Relaxed surfaces of Al5CN4 (R3m)

Miller indices refer to the conventional cell with roughly a = 3.1 Å, c = 38.3 Å. A slab's termination, or an adsorbate's site, needn't be the most stable one. Unless it was free, the lattice is the bulk crystal's, which may come from another functional.

A (01-12) slab (40 Al, 8 C and 32 N atoms), relaxed in r2SCAN with the first 30 atoms held:
80
Lattice="6.2124 0 0 0 13.0282 0 0 0 25.1037" pbc="T T F"
Al 0 12.292 10.633
Al 3.106 12.292 10.633
N 0 1.141 10.894
N 3.106 1.141 10.894
Al 0 4.233 11.323
Al 3.106 4.233 11.323
N 0 6.097 11.582
N 3.106 6.097 11.582
Al 1.553 1.634 11.868
Al 4.659 1.634 11.868
Al 0 9.192 12.013
Al 3.106 9.192 12.013
N 1.553 3.498 12.127
N 4.659 3.498 12.127
C 0 11.18 12.289
C 3.106 11.18 12.289
Al 1.553 6.585 12.556
Al 4.659 6.585 12.556
N 1.553 8.45 12.815
N 4.659 8.45 12.815
Al 1.553 11.922 13.297
Al 4.659 11.922 13.297
N 1.553 0.77 13.558
N 4.659 0.77 13.558
Al 1.553 3.862 13.988
Al 4.659 3.862 13.988
N 1.553 5.727 14.247
N 4.659 5.727 14.247
Al 0 1.264 14.532
Al 3.106 1.264 14.532
Al 5.129 0.271 7.476
C 3.753 11.972 7.736
Al 1.967 12.673 8.007
N 4.799 1.855 8.219
N 1.663 1.414 8.255
C 4.751 11.386 8.583
C 6.151 11.907 8.558
Al 4.707 4.569 8.871
Al 1.601 4.731 8.927
N 4.667 6.349 8.966
N 1.564 6.489 8.966
Al 0.155 1.992 9.143
Al 3.184 1.989 9.073
C 1.219 11.461 9.322
N 0.097 3.867 9.475
N 3.113 3.851 9.46
Al 1.506 9.608 9.599
Al 4.636 9.662 9.575
Al 3.135 6.92 9.788
Al 6.196 6.905 9.792
N 3.096 8.838 10.104
N 6.159 8.796 10.113
Al 1.553 8.96 14.647
Al 4.659 8.958 14.649
N 0 3.146 14.804
N 3.107 3.145 14.804
Al 0 6.266 15.127
Al 3.106 6.267 15.127
C 1.554 10.872 15.097
C 4.658 10.859 15.139
N 0.001 8.125 15.409
N 3.104 8.125 15.409
Al 0.004 11.569 15.817
Al 3.101 11.563 15.833
N 0.001 0.385 16.316
N 3.105 0.385 16.317
Al 0 3.505 16.718
Al 3.106 3.504 16.718
N 0 5.417 16.926
N 3.106 5.415 16.925
Al 1.553 1.111 17.003
Al 4.659 1.109 17.001
Al 3.108 8.336 17.245
Al 6.211 8.323 17.245
N 1.553 2.821 17.406
N 4.66 2.819 17.405
Al 1.555 6.063 17.642
Al 4.658 6.061 17.642
N 1.554 7.818 18.012
N 4.659 7.814 18.014

A (10-11) slab (20 Al, 4 C and 16 N atoms, net moment 0.1 μB), relaxed in r2SCAN with the first 20 atoms held:
40
Lattice="3.1062 0 0 -1.5531 12.9353 0 0 0 23.5247" pbc="T T F"
C 1.553 12.193 9.644
Al 1.553 10.19 9.783
N 1.553 7.073 9.999
Al 1.553 5.195 10.13
N 1.553 2.081 10.346
Al 1.553 0.191 10.478
N 0 9.63 10.721
Al 0 7.752 10.851
N 0 4.642 11.067
Al 0 2.765 11.198
C 0 12.379 12.327
Al 0 10.377 12.466
N 0 7.26 12.683
Al 0 5.382 12.813
N 0 2.268 13.03
Al 0 0.377 13.161
N 1.553 9.816 13.404
Al 1.553 7.938 13.535
N 1.553 4.829 13.751
Al 1.553 2.951 13.881
N -0.076 6.908 7.35
Al -0.126 10.341 7.603
N -0.176 2.023 7.697
Al -0.089 5.183 7.669
Al 2.588 0.306 7.878
N 1.434 9.475 7.984
Al 1.477 7.541 8.068
N 1.461 4.489 8.358
C -0.549 12.13 8.433
Al 1.386 2.615 8.459
C 1.532 12.641 15.063
Al 1.546 10.651 15.225
N 1.549 7.437 15.403
Al 1.549 5.567 15.585
Al 1.533 0.508 15.681
N 1.545 2.401 15.814
Al -0.004 8.293 15.942
N -0.007 10.033 16.011
Al -0.008 3.256 16.321
N -0.005 4.996 16.376

A (0001) slab (5 Al, 1 C and 4 N atoms, net moment 0.7 μB), relaxed in r2SCAN with the first 3 atoms held:
10
Lattice="3.1062 0 0 -1.5531 2.6901 0 0 0 24.9293" pbc="T T F"
N 0 0 11.964
Al 0 1.793 12.582
N 0 1.793 14.465
N 0 0 7.165
Al 0 1.793 7.565
N 0 1.793 9.492
Al 0 0 10.067
Al 0 0 15.074
C 0 0 17.098
Al 0 1.793 17.46

A (11-23) slab (35 Al, 7 C and 28 N atoms, net moment 1 μB), relaxed in r2SCAN with the first 26 atoms held:
70
Lattice="5.3801 0 0 -0.8967 12.9973 0 0 0 24.474" pbc="T T F"
N 2.69 1.329 10.375
Al 4.483 1.947 10.449
N 4.483 3.816 10.674
Al 2.69 4.428 10.748
N 2.69 6.297 10.973
Al 4.483 6.91 11.046
N 4.483 8.78 11.271
Al 2.69 9.399 11.346
C 2.69 11.392 11.586
Al 4.483 12.259 11.69
N 0 1.143 11.917
Al 1.793 1.762 11.991
N 1.793 3.63 12.216
Al 0 4.243 12.29
N 0 6.112 12.515
Al 1.793 6.725 12.588
N 1.793 8.594 12.813
Al 0 9.214 12.888
C 0 11.207 13.128
Al 1.793 12.074 13.232
N 2.69 0.958 13.459
Al 4.483 1.576 13.533
N 4.483 3.445 13.758
Al 2.69 4.057 13.832
N 2.69 5.926 14.057
Al 4.483 6.539 14.13
Al 2.326 0.033 6.799
N 2.646 1.748 7.257
Al 4.26 2.438 7.548
N 4.464 4.19 7.611
Al 2.823 4.872 7.867
N 2.674 6.643 7.911
Al 4.289 7.375 8.18
N 4.425 9.158 8.242
C 2.345 11.77 8.233
C 0.883 12.008 8.448
Al 2.813 9.866 8.514
Al 4.186 12.643 8.469
N -0.074 1.488 8.76
Al 1.755 2.092 8.847
N 1.769 3.978 9.123
Al -0.001 4.619 9.161
N -0.008 6.495 9.409
Al 1.774 7.09 9.466
C 0.062 11.628 9.555
N 1.768 8.969 9.718
Al -0.001 9.571 9.79
Al 1.823 12.426 10.305
N 4.485 8.393 14.313
Al 2.706 8.992 14.377
Al -0.808 11.747 14.819
N 0.003 0.712 15.006
Al 1.772 1.375 15.131
N 1.784 3.266 15.305
Al 0.007 3.889 15.439
C 2.901 10.746 15.509
N -0.044 5.772 15.647
Al 1.754 6.314 15.73
N 1.749 8.161 15.818
Al 0.036 8.848 15.948
C 0.244 10.779 16.2
Al 4.346 1.341 16.408
Al 1.712 11.898 16.526
N 2.702 0.666 16.575
Al 2.866 3.803 16.744
N 4.496 3.056 16.809
Al 2.887 9.152 16.844
Al 4.22 6.431 17.032
N 2.68 5.526 17.12
N 4.335 8.202 17.313

A (10-11) slab (60 Al, 12 C and 48 N atoms, net moment 1.4 μB), relaxed in r2SCAN with the first 48 atoms held:
120
Lattice="9.3186 0 0 -1.5531 12.9353 0 0 0 24.6543" pbc="T T F"
N 1.553 2.081 10.346
N 4.659 2.081 10.346
N 7.766 2.081 10.346
Al 1.553 0.191 10.478
Al 4.659 0.191 10.478
Al 7.766 0.191 10.478
N 0 9.63 10.721
N 3.106 9.63 10.721
N 6.212 9.63 10.721
Al 0 7.752 10.851
Al 3.106 7.752 10.851
Al 6.212 7.752 10.851
N 0 4.642 11.067
N 3.106 4.642 11.067
N 6.212 4.642 11.067
Al 0 2.765 11.198
Al 3.106 2.765 11.198
Al 6.212 2.765 11.198
C 0 12.379 12.327
C 3.106 12.379 12.327
C 6.212 12.379 12.327
Al 0 10.377 12.466
Al 3.106 10.377 12.466
Al 6.212 10.377 12.466
N 0 7.26 12.683
N 3.106 7.26 12.683
N 6.212 7.26 12.683
Al 0 5.382 12.813
Al 3.106 5.382 12.813
Al 6.212 5.382 12.813
N 0 2.268 13.03
N 3.106 2.268 13.03
N 6.212 2.268 13.03
Al 0 0.377 13.161
Al 3.106 0.377 13.161
Al 6.212 0.377 13.161
N 1.553 9.816 13.404
N 4.659 9.816 13.404
N 7.766 9.816 13.404
Al 1.553 7.938 13.535
Al 4.659 7.938 13.535
Al 7.766 7.938 13.535
N 1.553 4.829 13.751
N 4.659 4.829 13.751
N 7.766 4.829 13.751
Al 1.553 2.951 13.881
Al 4.659 2.951 13.881
Al 7.766 2.951 13.881
Al 2.723 0.463 7.179
N -0.056 6.893 7.386
N 3.091 6.855 7.41
N 6.178 6.9 7.391
Al -0.027 10.253 7.543
Al 3.01 10.261 7.503
Al 6.222 10.554 7.518
Al 9.067 0.055 7.62
N 2.983 2.157 7.61
C 2.487 12.117 7.61
N -0.096 1.849 7.687
N 6.106 1.858 7.689
Al 3.065 5.109 7.7
Al -0.075 5.167 7.702
Al 6.171 5.174 7.708
Al 5.803 0.108 7.929
N 1.507 9.369 8.046
N 4.651 9.588 7.98
Al 1.521 7.494 8.079
Al 4.639 7.606 8.058
Al 7.716 7.59 8.072
N 7.697 9.507 8.051
Al 7.665 2.489 8.422
Al 1.422 2.575 8.45
Al 4.586 2.566 8.417
N 7.71 4.418 8.379
N 1.469 4.478 8.408
N 4.635 4.459 8.407
C 0.026 12.093 8.425
C 1.518 12.037 8.897
C -1.246 12.134 9.334
C 4.735 12.246 9.58
Al 1.555 10.121 9.835
Al 7.758 10.214 9.868
Al 4.665 10.318 9.875
N 1.549 7.097 10.032
N 4.655 7.115 10.014
N 7.764 7.096 10.018
Al 1.54 5.225 10.17
Al 4.656 5.233 10.16
Al 7.758 5.208 10.156
C 7.698 12.743 15.05
Al 1.808 10.577 15.074
Al 7.662 10.799 15.099
C 4.532 12.659 15.122
Al 4.692 10.68 15.23
N 4.705 7.427 15.402
N 1.519 7.513 15.436
N 7.822 7.524 15.444
Al 1.522 5.594 15.579
Al 4.669 5.558 15.565
Al 7.771 5.589 15.586
Al 7.667 0.51 15.658
C 1.412 12.383 15.704
Al 4.57 0.473 15.832
N 4.592 2.394 15.832
N 7.731 2.416 15.812
N 1.536 2.398 15.893
Al 6.227 8.33 15.931
Al 0.016 8.468 15.944
Al 1.349 0.517 15.979
Al 3.152 8.221 15.963
N 3.192 9.951 16.035
N 6.262 10.069 16.014
N 0.132 10.299 16.038
Al -0.04 3.267 16.325
Al 6.178 3.25 16.308
Al 3.073 3.301 16.351
N -0.008 5.01 16.382
N 6.212 4.999 16.368
N 3.092 5.051 16.364
C 0.437 11.637 16.502
